Relaxed structures from a DFT study of CF2 adsorbed on fluorinated bixbyite Y2O3(111), with 3.1 bridging F per nm²

They can include metastable forms and reference structures, such as a clean host or a free molecule. Learned potentials proposed many of the starting structures, and made any amorphous part.

A slab (CF14O66Y48), relaxed in r2SCAN+rVV10 with the first 43 atoms held:
129
Lattice="14.9658 0 0 -7.4829 12.9608 0 0 0 26" pbc="T T F"
F 4.047 0.017 5.001
F 12.923 3.493 5
F 5.474 9.456 5.006
F 0.049 6.609 5.212
F -1.782 9.61 5.212
F 1.732 9.696 5.212
O 3.622 6.319 5.573
O -3.82 6.661 5.574
O 0.197 12.935 5.573
O 10.936 0.109 5.799
O 9.258 3.16 5.781
O 2.113 3.43 5.799
O 5.593 3.358 5.781
O 7.597 6.435 5.781
O 9.4 9.412 5.8
Y -1.974 5.538 6.064
Y 3.67 8.479 6.064
Y -1.698 11.896 6.064
Y 3.773 2.04 6.223
Y 7.346 2.067 6.154
Y 11.31 2.242 6.223
Y 9.499 5.325 6.154
Y 5.602 5.561 6.154
Y 7.366 8.671 6.223
Y 0 8.637 6.348
Y 1.764 5.469 6.401
Y -3.626 8.694 6.401
Y 1.86 11.75 6.401
Y 0.272 2.369 6.498
Y -5.563 11.536 6.499
Y 5.291 12.004 6.497
O 1.866 0.789 6.745
O 13.347 1.215 6.743
O 7.237 10.947 6.746
O 5.519 0.789 7.097
O 11.52 4.381 7.097
O -0.263 4.499 7.071
O 5.409 7.783 7.095
O 3.713 10.479 7.072
O -3.451 10.934 7.072
O -1.658 7.551 7.281
O 1.77 7.746 7.28
O -0.112 10.617 7.281
O 7.58 2.326 8.289
O 5.716 5.228 8.289
O 9.155 5.399 8.285
O 11.052 1.946 8.449
O 3.654 2.409 8.456
O 7.747 8.597 8.457
O 2.042 5.134 8.609
O -4.051 8.63 8.615
O 1.988 12.145 8.626
O 0.261 2.144 8.726
O -5.728 11.653 8.735
O 5.475 12.097 8.734
Y 2.114 0.927 9.067
Y 13.105 1.365 9.096
Y 7.222 10.661 9.109
Y 5.645 1.347 9.183
Y 10.995 4.205 9.179
Y 5.824 7.413 9.181
Y 0.016 4.343 9.329
Y 7.489 4.326 9.346
Y -3.701 10.764 9.337
Y 9.159 1.246 9.413
Y 3.986 4.42 9.438
Y 9.313 7.303 9.434
Y 3.692 10.789 9.352
Y 1.891 7.25 9.496
Y -2.146 7.652 9.464
Y 0.217 10.973 9.537
O -0.247 6.508 9.881
O 1.898 9.488 9.939
O -1.708 9.866 9.911
O 4.039 0.004 10.009
O -2.009 3.489 9.997
O 5.456 9.467 10.016
O 11.249 6.185 10.135
O 3.97 6.655 10.138
O 7.221 0.126 10.206
O 5.802 3.222 10.364
O 9.286 3.408 10.362
O 7.382 6.337 10.366
O 13.216 0.883 11.319
O 1.658 1.056 11.326
O 7.63 10.987 11.328
O 9.642 0.889 11.488
O 3.472 4.22 11.52
O 9.427 7.878 11.512
O 0.307 4.2 11.57
O -3.882 10.685 11.649
O 3.668 11.104 11.59
O 1.73 7.264 11.732
O -2.019 7.743 11.697
O 0.182 10.847 11.858
Y -4.019 12.934 12.129
Y -1.715 3.21 12.207
Y -0.282 6.403 12.156
Y 2.007 9.441 12.188
Y -1.808 9.772 12.201
Y 5.543 9.84 12.223
Y 7.459 12.948 12.264
Y 7.848 0.08 12.399
Y 3.682 6.357 12.389
Y 11.153 6.566 12.379
Y 9.418 3.121 12.515
Y 5.483 3.304 12.508
Y 7.609 6.593 12.516
Y 11.366 0.175 12.555
Y 1.982 3.133 12.575
Y 9.186 9.705 12.557
O -2.098 5.233 12.811
O 3.956 8.519 12.82
O 7.426 2.234 12.857
O 9.351 5.293 12.883
O 5.736 5.458 12.868
O 3.826 1.925 13.012
O 11.399 2.349 13.036
O 7.269 8.699 13.055
F -0.017 8.543 13.244
O -1.925 12.561 13.259
F -0.026 2.031 13.389
F 5.748 11.896 13.4
F -5.715 11.999 13.403
F -4.02 8.559 13.585
F 2.215 5.075 13.704
F 2.095 12.435 13.731
C -1.663 11.604 14.007
F -0.589 11.959 14.813
